Relaxed crystal structures

K2S2O5 (P21/m), relaxed in r2SCAN+rVV10:
{"group": "P2_1/m", "cell": {"a": 6.92, "b": 6.122, "c": 7.395, "beta": 103.66}, "sites": [["K", "2e", 0.2139, 0.25, 0.9315], ["K", "2e", 0.6371, 0.25, 0.6671], ["S", "2e", 0.7021, 0.25, 0.2391], ["S", "2e", 0.0363, 0.25, 0.3314], ["O", "4f", 0.0787, 0.0496, 0.2308], ["O", "4f", 0.6356, 0.0502, 0.3178], ["O", "2e", 0.6498, 0.25, 0.0341]]}

Hg2S2O7 (C2/c), relaxed in r2SCAN+rVV10:
{"group": "C2/c", "cell": {"a": 12.654, "b": 5.595, "c": 10.192, "beta": 114.99}, "sites": [["Hg", "8f", 0.3936, 0.0554, 0.4335], ["S", "8f", 0.122, -0.0309, 0.3584], ["O", "4e", 0, 0.0993, 0.25], ["O", "8f", 0.2039, 0.1334, 0.3352], ["O", "8f", 0.1237, 0.7282, 0.3089], ["O", "8f", 0.1237, -0.0139, 0.5004]]}

TiO(SO4) (Pnma), relaxed in r2SCAN+rVV10:
{"group": "Pnma", "cell": {"a": 7.236, "b": 6.39, "c": 7.15}, "sites": [["Ti", "4c", 0.1482, 0.25, 0.2466], ["S", "4c", 0.8784, 0.25, 0.8649], ["O", "4c", 0.709, 0.25, -0.0183], ["O", "4c", 0.0471, 0.25, 0.9816], ["O", "8d", 0.1205, 0.5649, 0.256], ["O", "4c", 0.3713, 0.25, 0.1784]]}

TiO(SO4) (P21/c), relaxed in r2SCAN+rVV10:
{"group": "P2_1/c", "cell": {"a": 7.356, "b": 7.096, "c": 7.235, "beta": 119.62}, "sites": [["Ti", "4e", 0.7489, 0.26, 0.0257], ["S", "4e", 0.7498, 0.8627, 0.2518], ["O", "4e", 0.7492, 0.3226, 0.2507], ["O", "4e", 0.9363, 0.743, 0.3407], ["O", "4e", 0.5665, 0.7393, 0.1617], ["O", "4e", 0.7426, 0.9835, 0.081], ["O", "4e", 0.7546, 0.9773, 0.425]]}

Ti2O3(SO4) (F222), relaxed in r2SCAN+rVV10:
{"group": "F222", "cell": {"a": 11.962, "b": 3.786, "c": 11.416}, "sites": [["Ti", "8e", 0.1507, 0, 0], ["S", "4c", 0.25, 0.25, 0.25], ["O", "4a", 0, 0, 0], ["O", "8e", 0.3238, 0, 0], ["O", "16k", 0.1757, 0.031, 0.1762]]}

TiO(SO4) (P212121), relaxed in r2SCAN+rVV10:
{"group": "P2_12_12_1", "cell": {"a": 10.947, "b": 5.108, "c": 6.474}, "sites": [["Ti", "4a", 0.0565, 0.2492, 0.4051], ["S", "4a", 0.1563, 0.7704, 0.7203], ["O", "4a", 0.979, 0.4507, 0.2173], ["O", "4a", 0.1066, 0.5833, 0.5723], ["O", "4a", 0.1458, 0.0413, 0.6446], ["O", "4a", 0.9071, 0.2441, 0.5796], ["O", "4a", 0.2137, 0.2916, 0.2561]]}

TiO(SO4) (P4/n), relaxed in r2SCAN+rVV10:
{"group": "P4/n", "origin": 2, "cell": {"a": 6.27, "c": 3.925}, "sites": [["Ti", "2c", 0.25, 0.25, 0.2276], ["S", "2b", 0.25, 0.75, 0.5], ["O", "2c", 0.25, 0.25, 0.8017], ["O", "8g", 0.5645, 0.2981, 0.2842]]}
